Relaxed structures from a DFT study of CH3I adsorbed on Si-terminated Mo3Si(110)

They can include metastable forms and reference structures, such as a clean host or a free molecule. Learned potentials proposed many of the starting structures, and made any amorphous part.

A slab (CH3IMo48Si24), relaxed in rev-vdW-DF2 with the first 32 atoms held:
77
Lattice="11.9807 0 0 -3.9936 11.2955 0 0 0 25" pbc="T T F"
Si 5.99 0 6
Si 9.984 1.412 6
Si 1.997 2.824 6
Si 5.99 4.236 6
Si -1.997 5.648 6
Si 1.997 7.06 6
Si 5.99 8.472 6
Si -1.997 9.884 6
Mo 0.499 0.706 6.865
Mo 3.494 0.706 6.865
Mo -0.499 3.53 6.865
Mo 8.486 3.53 6.865
Mo 4.493 6.354 6.865
Mo 7.488 6.354 6.865
Mo 0.499 9.178 6.865
Mo 3.494 9.178 6.865
Mo 7.987 0.706 7.729
Mo 5.99 2.118 7.729
Mo 3.994 3.53 7.729
Mo 1.997 4.942 7.729
Mo 0 6.354 7.729
Mo -1.997 7.766 7.729
Mo 7.987 9.178 7.729
Mo 5.99 10.589 7.729
Mo 1.498 2.118 8.594
Mo 10.483 2.118 8.594
Mo 6.489 4.942 8.594
Mo 9.485 4.942 8.594
Mo 2.496 7.766 8.594
Mo 5.491 7.766 8.594
Mo -1.498 10.589 8.594
Mo 1.498 10.589 8.594
Si 0.002 0.001 9.448
Si 3.984 1.4 9.433
Si 7.999 2.832 9.44
Si -0.009 4.223 9.432
Si 4.002 5.661 9.434
Si 7.973 7.046 9.437
Si 0.005 8.485 9.438
Si 3.988 9.868 9.437
Mo 9.448 0.611 10.322
Mo 6.55 0.792 10.315
Mo 5.431 3.443 10.316
Mo 2.556 3.615 10.32
Mo 1.437 6.268 10.316
Mo -1.437 6.439 10.316
Mo -2.573 9.107 10.312
Mo 6.551 9.264 10.328
Mo 1.994 0.71 11.16
Mo 0.006 2.12 11.156
Mo 9.988 3.535 11.156
Mo 7.983 4.934 11.159
Mo 5.984 6.348 11.158
Mo 3.991 7.758 11.159
Mo 1.992 9.172 11.158
Mo 0.002 10.592 11.155
Mo 4.446 2.053 12.103
Mo 7.521 2.178 12.109
Mo 0.453 4.875 12.103
Mo 3.542 5.009 12.1
Mo 8.426 7.682 12.076
Mo -0.454 7.82 12.108
Mo 4.428 10.496 12.073
Mo 7.574 10.705 12.232
Si 6.032 0.059 12.685
Si 9.909 1.37 12.671
Si 2.039 2.884 12.691
Si 5.943 4.17 12.689
Si -1.957 5.71 12.687
Si 1.95 6.993 12.688
Si 6.041 8.541 12.688
Si -2.021 9.801 12.659
I 7.643 11.178 15.072
H 8.47 8.671 15.627
H -2.109 9.804 15.802
C -3.16 9.62 16.042
H -3.363 9.706 17.114

A slab (CH3IMo48Si24), relaxed in rev-vdW-DF2 with the first 32 atoms held:
77
Lattice="11.9807 0 0 -3.9936 11.2955 0 0 0 25" pbc="T T F"
Si 5.99 0 6
Si 9.984 1.412 6
Si 1.997 2.824 6
Si 5.99 4.236 6
Si -1.997 5.648 6
Si 1.997 7.06 6
Si 5.99 8.472 6
Si -1.997 9.884 6
Mo 0.499 0.706 6.865
Mo 3.494 0.706 6.865
Mo -0.499 3.53 6.865
Mo 8.486 3.53 6.865
Mo 4.493 6.354 6.865
Mo 7.488 6.354 6.865
Mo 0.499 9.178 6.865
Mo 3.494 9.178 6.865
Mo 7.987 0.706 7.729
Mo 5.99 2.118 7.729
Mo 3.994 3.53 7.729
Mo 1.997 4.942 7.729
Mo 0 6.354 7.729
Mo -1.997 7.766 7.729
Mo 7.987 9.178 7.729
Mo 5.99 10.589 7.729
Mo 1.498 2.118 8.594
Mo 10.483 2.118 8.594
Mo 6.489 4.942 8.594
Mo 9.485 4.942 8.594
Mo 2.496 7.766 8.594
Mo 5.491 7.766 8.594
Mo -1.498 10.589 8.594
Mo 1.498 10.589 8.594
Si 0.002 0.001 9.448
Si 3.984 1.4 9.433
Si 7.999 2.832 9.44
Si -0.009 4.223 9.432
Si 4.002 5.661 9.434
Si 7.973 7.046 9.437
Si 0.005 8.485 9.438
Si 3.988 9.868 9.437
Mo 9.447 0.611 10.322
Mo 6.55 0.792 10.315
Mo 5.431 3.444 10.316
Mo 2.556 3.615 10.32
Mo 1.437 6.268 10.316
Mo -1.437 6.439 10.316
Mo -2.573 9.106 10.312
Mo 6.551 9.264 10.328
Mo 1.994 0.71 11.159
Mo 0.006 2.121 11.156
Mo 9.988 3.536 11.156
Mo 7.983 4.935 11.159
Mo 5.984 6.348 11.158
Mo 3.991 7.758 11.159
Mo 1.992 9.172 11.158
Mo 0.002 10.592 11.155
Mo 4.446 2.053 12.103
Mo 7.52 2.178 12.109
Mo 0.453 4.875 12.103
Mo 3.542 5.009 12.1
Mo 8.426 7.683 12.076
Mo -0.454 7.82 12.108
Mo 4.428 10.496 12.074
Mo 7.574 10.706 12.231
Si 6.032 0.059 12.685
Si 9.909 1.371 12.671
Si 2.039 2.884 12.691
Si 5.943 4.171 12.689
Si -1.957 5.71 12.687
Si 1.95 6.993 12.688
Si 6.042 8.541 12.688
Si -2.021 9.8 12.659
I 7.644 11.193 15.07
H 8.57 8.725 15.659
H -2.053 9.914 15.801
C -3.094 9.695 16.053
H -3.29 9.793 17.125

A slab (CH3IMo48Si24), relaxed in rev-vdW-DF2 with the first 32 atoms held:
77
Lattice="11.9807 0 0 -3.9936 11.2955 0 0 0 25" pbc="T T F"
Si 5.99 0 6
Si 9.984 1.412 6
Si 1.997 2.824 6
Si 5.99 4.236 6
Si -1.997 5.648 6
Si 1.997 7.06 6
Si 5.99 8.472 6
Si -1.997 9.884 6
Mo 0.499 0.706 6.865
Mo 3.494 0.706 6.865
Mo -0.499 3.53 6.865
Mo 8.486 3.53 6.865
Mo 4.493 6.354 6.865
Mo 7.488 6.354 6.865
Mo 0.499 9.178 6.865
Mo 3.494 9.178 6.865
Mo 7.987 0.706 7.729
Mo 5.99 2.118 7.729
Mo 3.994 3.53 7.729
Mo 1.997 4.942 7.729
Mo 0 6.354 7.729
Mo -1.997 7.766 7.729
Mo 7.987 9.178 7.729
Mo 5.99 10.589 7.729
Mo 1.498 2.118 8.594
Mo 10.483 2.118 8.594
Mo 6.489 4.942 8.594
Mo 9.485 4.942 8.594
Mo 2.496 7.766 8.594
Mo 5.491 7.766 8.594
Mo -1.498 10.589 8.594
Mo 1.498 10.589 8.594
Si 0.009 0.013 9.434
Si 3.98 1.398 9.437
Si 7.992 2.837 9.438
Si -0.006 4.221 9.437
Si 3.996 5.649 9.448
Si 7.977 7.047 9.433
Si 0.012 8.48 9.44
Si 3.984 9.871 9.433
Mo 9.424 0.62 10.316
Mo 6.55 0.791 10.316
Mo 5.414 3.459 10.312
Mo 2.558 3.617 10.328
Mo 1.461 6.259 10.321
Mo -1.438 6.439 10.315
Mo -2.557 9.091 10.316
Mo 6.55 9.262 10.32
Mo 1.99 0.7 11.158
Mo -0.003 2.11 11.159
Mo 9.979 3.524 11.157
Mo 7.989 4.944 11.155
Mo 5.988 6.358 11.16
Mo 3.999 7.768 11.157
Mo 2.001 9.183 11.156
Mo -0.004 10.582 11.159
Mo 4.432 2.034 12.076
Mo 7.533 2.172 12.108
Mo 0.434 4.848 12.073
Mo 8.439 7.701 12.103
Mo -0.466 7.825 12.109
Mo 4.446 10.523 12.103
Mo 7.535 10.657 12.1
Mo 3.58 5.056 12.232
Si 6.03 0.061 12.687
Si 9.937 1.345 12.688
Si 2.048 2.893 12.687
Si 5.966 4.153 12.66
Si -1.955 5.707 12.685
Si 1.922 7.017 12.671
Si 6.033 8.532 12.691
Si -2.044 9.818 12.689
I 3.644 5.524 15.074
H 4.426 3.002 15.629
H 5.846 4.111 15.81
C 4.792 3.946 16.046
H 4.586 4.035 17.116

A slab (CH3IMo48Si24), relaxed in rev-vdW-DF2 with the first 32 atoms held:
77
Lattice="11.9807 0 0 -3.9936 11.2955 0 0 0 25" pbc="T T F"
Si 5.99 0 6
Si 9.984 1.412 6
Si 1.997 2.824 6
Si 5.99 4.236 6
Si -1.997 5.648 6
Si 1.997 7.06 6
Si 5.99 8.472 6
Si -1.997 9.884 6
Mo 0.499 0.706 6.865
Mo 3.494 0.706 6.865
Mo -0.499 3.53 6.865
Mo 8.486 3.53 6.865
Mo 4.493 6.354 6.865
Mo 7.488 6.354 6.865
Mo 0.499 9.178 6.865
Mo 3.494 9.178 6.865
Mo 7.987 0.706 7.729
Mo 5.99 2.118 7.729
Mo 3.994 3.53 7.729
Mo 1.997 4.942 7.729
Mo 0 6.354 7.729
Mo -1.997 7.766 7.729
Mo 7.987 9.178 7.729
Mo 5.99 10.589 7.729
Mo 1.498 2.118 8.594
Mo 10.483 2.118 8.594
Mo 6.489 4.942 8.594
Mo 9.485 4.942 8.594
Mo 2.496 7.766 8.594
Mo 5.491 7.766 8.594
Mo -1.498 10.589 8.594
Mo 1.498 10.589 8.594
Si 0.001 0.002 9.448
Si 3.985 1.399 9.432
Si 7.998 2.833 9.438
Si -0.008 4.223 9.433
Si 4.003 5.66 9.434
Si 7.975 7.049 9.437
Si 0.004 8.486 9.44
Si 3.985 9.866 9.437
Mo 9.443 0.61 10.312
Mo 6.55 0.791 10.316
Mo 5.43 3.443 10.316
Mo 2.556 3.615 10.32
Mo 1.436 6.268 10.316
Mo -1.437 6.439 10.315
Mo -2.573 9.111 10.322
Mo 6.551 9.265 10.328
Mo 1.997 0.713 11.156
Mo 0.005 2.117 11.16
Mo 9.986 3.532 11.155
Mo 7.983 4.935 11.158
Mo 5.984 6.348 11.159
Mo 3.99 7.758 11.158
Mo 1.991 9.171 11.159
Mo 0.004 10.595 11.156
Mo 4.445 2.052 12.103
Mo 7.524 2.179 12.108
Mo 0.454 4.876 12.103
Mo 3.542 5.009 12.1
Mo 8.42 7.673 12.073
Mo -0.454 7.816 12.109
Mo 4.434 10.505 12.076
Mo 7.568 10.709 12.232
Si 6.035 0.058 12.687
Si 9.914 1.361 12.659
Si 2.039 2.884 12.691
Si 5.943 4.169 12.688
Si -1.955 5.707 12.685
Si 1.951 6.993 12.689
Si 6.039 8.543 12.688
Si -2.011 9.799 12.671
I 7.994 10.931 15.072
H 5.356 10.874 15.638
H 9.95 1.279 15.805
C 10.129 0.228 16.047
H 10.284 0.069 17.118

A slab (CH3IMo48Si24), relaxed in rev-vdW-DF2 with the first 32 atoms held:
77
Lattice="11.9807 0 0 -3.9936 11.2955 0 0 0 25" pbc="T T F"
Si 5.99 0 6
Si 9.984 1.412 6
Si 1.997 2.824 6
Si 5.99 4.236 6
Si -1.997 5.648 6
Si 1.997 7.06 6
Si 5.99 8.472 6
Si -1.997 9.884 6
Mo 0.499 0.706 6.865
Mo 3.494 0.706 6.865
Mo -0.499 3.53 6.865
Mo 8.486 3.53 6.865
Mo 4.493 6.354 6.865
Mo 7.488 6.354 6.865
Mo 0.499 9.178 6.865
Mo 3.494 9.178 6.865
Mo 7.987 0.706 7.729
Mo 5.99 2.118 7.729
Mo 3.994 3.53 7.729
Mo 1.997 4.942 7.729
Mo 0 6.354 7.729
Mo -1.997 7.766 7.729
Mo 7.987 9.178 7.729
Mo 5.99 10.589 7.729
Mo 1.498 2.118 8.594
Mo 10.483 2.118 8.594
Mo 6.489 4.942 8.594
Mo 9.485 4.942 8.594
Mo 2.496 7.766 8.594
Mo 5.491 7.766 8.594
Mo -1.498 10.589 8.594
Mo 1.498 10.589 8.594
Si 0.002 0.002 9.448
Si 3.984 1.4 9.433
Si 7.999 2.832 9.44
Si -0.009 4.223 9.432
Si 4.002 5.661 9.434
Si 7.973 7.046 9.437
Si 0.005 8.485 9.438
Si 3.987 9.868 9.437
Mo 9.448 0.611 10.321
Mo 6.55 0.792 10.315
Mo 5.431 3.443 10.316
Mo 2.556 3.615 10.32
Mo 1.437 6.268 10.316
Mo -1.437 6.439 10.316
Mo -2.573 9.107 10.312
Mo 6.551 9.264 10.328
Mo 1.994 0.71 11.159
Mo 0.006 2.12 11.157
Mo 9.988 3.535 11.156
Mo 7.983 4.934 11.159
Mo 5.984 6.348 11.158
Mo 3.991 7.758 11.159
Mo 1.992 9.172 11.157
Mo 0.002 10.592 11.155
Mo 4.446 2.053 12.103
Mo 7.521 2.178 12.109
Mo 0.453 4.875 12.103
Mo 3.542 5.009 12.1
Mo 8.426 7.682 12.076
Mo -0.454 7.82 12.108
Mo 4.428 10.496 12.073
Mo 7.573 10.704 12.232
Si 6.032 0.059 12.685
Si 9.909 1.37 12.671
Si 2.039 2.884 12.691
Si 5.943 4.17 12.689
Si -1.957 5.709 12.687
Si 1.95 6.993 12.688
Si 6.041 8.541 12.688
Si -2.021 9.801 12.659
I 7.644 11.173 15.073
H 8.411 8.648 15.629
H -2.14 9.746 15.797
C -3.194 9.589 16.041
H -3.391 9.682 17.113
